Relaxed crystal structures

Sc4MgO (C2/c), relaxed in r2SCAN:
{"group": "C2/c", "cell": {"a": 14.335, "b": 5.544, "c": 6.216, "beta": 104.77}, "sites": [["Sc", "8f", 0.1065, 0.0739, 0.9417], ["Sc", "8f", 0.2039, 0.432, 0.6686], ["Mg", "4e", 0, 0.4183, 0.25], ["O", "4c", 0.25, 0.25, 0]]}

Sc4MgP4S (I4/mmm), relaxed in r2SCAN:
{"group": "I4/mmm", "cell": {"a": 3.747, "c": 26.607}, "sites": [["Mg", "2a", 0, 0, 0], ["S", "2b", 0, 0, 0.5], ["P", "4e", 0, 0, 0.0995], ["Sc", "4e", 0, 0, 0.1998], ["P", "4e", 0, 0, 0.3], ["Sc", "4e", 0, 0, 0.3999]]}

Sc3MgIr4 (Im-3m), relaxed in r2SCAN:
{"group": "Im-3m", "cell": {"a": 6.354}, "sites": [["Mg", "2a", 0, 0, 0], ["Sc", "6b", 0, 0.5, 0.5], ["Ir", "8c", 0.25, 0.25, 0.25]]}

Sc4MgRu5 (P4/mmm), relaxed in r2SCAN:
{"group": "P4/mmm", "cell": {"a": 3.194, "c": 15.719}, "sites": [["Mg", "1a", 0, 0, 0], ["Ru", "2h", 0.5, 0.5, 0.0971], ["Sc", "2g", 0, 0, 0.1956], ["Ru", "2h", 0.5, 0.5, 0.2973], ["Sc", "2g", 0, 0, 0.3985], ["Ru", "1d", 0.5, 0.5, 0.5]]}

Sc4MgRu3 (Im-3m), relaxed in r2SCAN:
{"group": "Im-3m", "cell": {"a": 6.518}, "sites": [["Mg", "2a", 0, 0, 0], ["Ru", "6b", 0, 0.5, 0.5], ["Sc", "8c", 0.25, 0.25, 0.25]]}

Sc5MgOs4 (P4/m), relaxed in PBEsol:
{"group": "P4/m", "cell": {"a": 7.244, "c": 3.232}, "sites": [["Mg", "1a", 0, 0, 0], ["Os", "4j", 0.3933, 0.199, 0], ["Sc", "4k", 0.1101, 0.3237, 0.5], ["Sc", "1d", 0.5, 0.5, 0.5]]}

Sc5MgOs4 (P4/m), relaxed in r2SCAN:
{"group": "P4/m", "cell": {"a": 7.295, "c": 3.27}, "sites": [["Mg", "1a", 0, 0, 0], ["Os", "4j", 0.3921, 0.1991, 0], ["Sc", "4k", 0.1106, 0.3255, 0.5], ["Sc", "1d", 0.5, 0.5, 0.5]]}

Sc4MgHfOs4 (P4/m), relaxed in PBEsol:
{"group": "P4/m", "cell": {"a": 7.268, "c": 3.23}, "sites": [["Mg", "1a", 0, 0, 0], ["Os", "4j", 0.3955, 0.2036, 0], ["Sc", "4k", 0.1067, 0.3213, 0.5], ["Hf", "1d", 0.5, 0.5, 0.5]]}

Sc5MgRe4 (P4/mmm), relaxed in PBEsol:
{"group": "P4/mmm", "cell": {"a": 3.294, "c": 16.603}, "sites": [["Mg", "1c", 0.5, 0.5, 0], ["Sc", "2g", 0, 0, 0.1334], ["Re", "2h", 0.5, 0.5, 0.2227], ["Sc", "2g", 0, 0, 0.3155], ["Re", "2h", 0.5, 0.5, 0.4133], ["Sc", "1b", 0, 0, 0.5]]}

Sc5MgOs4 (R-3m), relaxed in r2SCAN:
{"group": "R-3m", "cell": {"a": 4.582, "c": 28.415}, "sites": [["Mg", "3a", 0, 0, 0], ["Sc", "6c", 0, 0, 0.1042], ["Os", "6c", 0, 0, 0.1991], ["Sc", "6c", 0, 0, 0.2942], ["Os", "6c", 0, 0, 0.3986], ["Sc", "3b", 0, 0, 0.5]]}

Sc4MgTiOs4 (P4/m), relaxed in PBEsol:
{"group": "P4/m", "cell": {"a": 7.21, "c": 3.185}, "sites": [["Mg", "1a", 0, 0, 0], ["Os", "4j", 0.3983, 0.2126, 0], ["Sc", "4k", 0.109, 0.3224, 0.5], ["Ti", "1d", 0.5, 0.5, 0.5]]}

Sc4MgHfOs4 (P4/m), relaxed in r2SCAN:
{"group": "P4/m", "cell": {"a": 7.316, "c": 3.263}, "sites": [["Mg", "1a", 0, 0, 0], ["Os", "4j", 0.3951, 0.2044, 0], ["Sc", "4k", 0.1072, 0.3224, 0.5], ["Hf", "1d", 0.5, 0.5, 0.5]]}

Sc4MgHfOs4 (P4/mmm), relaxed in r2SCAN:
{"group": "P4/mmm", "cell": {"a": 3.235, "c": 17.268}, "sites": [["Mg", "1c", 0.5, 0.5, 0], ["Sc", "2g", 0, 0, 0.1352], ["Os", "2h", 0.5, 0.5, 0.2185], ["Sc", "2g", 0, 0, 0.3141], ["Os", "2h", 0.5, 0.5, 0.4083], ["Hf", "1b", 0, 0, 0.5]]}

Sc4MgHfOs4 (P4/m), relaxed in r2SCAN:
{"group": "P4/m", "cell": {"a": 7.432, "c": 3.311}, "sites": [["Mg", "1a", 0, 0, 0], ["Hf", "1c", 0.5, 0.5, 0], ["Os", "4j", 0.3736, 0.1682, 0], ["Sc", "4k", 0.1346, 0.3357, 0.5]]}
